Relaxed crystal structures

Rh5Cu (P4/mmm), relaxed in r2SCAN:
{"group": "P4/mmm", "cell": {"a": 2.69, "c": 11.126}, "sites": [["Rh", "1a", 0, 0, 0], ["Rh", "2g", 0, 0, 0.3385], ["Rh", "2h", 0.5, 0.5, 0.1717], ["Cu", "1d", 0.5, 0.5, 0.5]]}

Ir3CuBe4 (Im-3m), relaxed in r2SCAN:
{"group": "Im-3m", "cell": {"a": 5.526}, "sites": [["Cu", "2a", 0, 0, 0], ["Ir", "6b", 0, 0.5, 0.5], ["Be", "8c", 0.25, 0.25, 0.25]]}

Ir4Cu4Be8H (Pmm2), no spin, relaxed in r2SCAN:
{"group": "Pmm2", "cell": {"a": 5.599, "b": 5.514, "c": 5.419}, "sites": [["H", "1a", 0, 0, 0.2087], ["Ir", "2e", 0.252, 0, -0.0007], ["Ir", "2f", 0.252, 0.5, 0.5006], ["Cu", "2e", 0.2429, 0, 0.5026], ["Cu", "2f", 0.2661, 0.5, -0.0048], ["Be", "2g", 0, 0.2909, 0.2348], ["Be", "2g", 0, 0.263, 0.7564], ["Be", "2h", 0.5, 0.2467, 0.2563], ["Be", "2h", 0.5, 0.2437, 0.7428]]}

PtCuBe2 (Fm-3m), relaxed in MS2:
{"group": "Fm-3m", "cell": {"a": 5.502}, "sites": [["Cu", "4a", 0, 0, 0], ["Pt", "4b", 0.5, 0.5, 0.5], ["Be", "8c", 0.25, 0.25, 0.25]]}

Pt3CuBe4 (Im-3m), relaxed in MS2:
{"group": "Im-3m", "cell": {"a": 5.573}, "sites": [["Cu", "2a", 0, 0, 0], ["Pt", "6b", 0, 0.5, 0.5], ["Be", "8c", 0.25, 0.25, 0.25]]}

IrPtCu2Be4 (I4/mmm), relaxed in r2SCAN:
{"group": "I4/mmm", "cell": {"a": 5.485, "c": 5.531}, "sites": [["Ir", "2a", 0, 0, 0], ["Pt", "2b", 0, 0, 0.5], ["Cu", "4c", 0, 0.5, 0], ["Be", "8f", 0.25, 0.25, 0.25]]}

Pt4Cu4Be8H (P4mm), no spin, relaxed in r2SCAN:
{"group": "P4mm", "cell": {"a": 5.408, "c": 5.928}, "sites": [["H", "1a", 0, 0, 0.2472], ["Cu", "1a", 0, 0, 0.9617], ["Pt", "1a", 0, 0, 0.5313], ["Cu", "1b", 0.5, 0.5, 0.0118], ["Pt", "1b", 0.5, 0.5, 0.4896], ["Cu", "2c", 0.5, 0, 0.4987], ["Pt", "2c", 0.5, 0, 0.0046], ["Be", "4d", 0.2476, 0.2476, 0.2478], ["Be", "4d", 0.2629, 0.2629, 0.7514]]}

PtCuBe2 (P4/mmm), relaxed in r2SCAN:
{"group": "P4/mmm", "cell": {"a": 3.94, "c": 2.732}, "sites": [["Pt", "1a", 0, 0, 0], ["Cu", "1c", 0.5, 0.5, 0], ["Be", "2e", 0, 0.5, 0.5]]}

Pt4Cu4Be8H (P4/mmm), no spin, relaxed in r2SCAN:
{"group": "P4/mmm", "cell": {"a": 5.451, "c": 5.788}, "sites": [["H", "1a", 0, 0, 0], ["Cu", "2g", 0, 0, 0.2906], ["Cu", "2h", 0.5, 0.5, 0.2274], ["Pt", "4i", 0, 0.5, 0.2493], ["Be", "4j", 0.2378, 0.2378, 0], ["Be", "4k", 0.2709, 0.2709, 0.5]]}
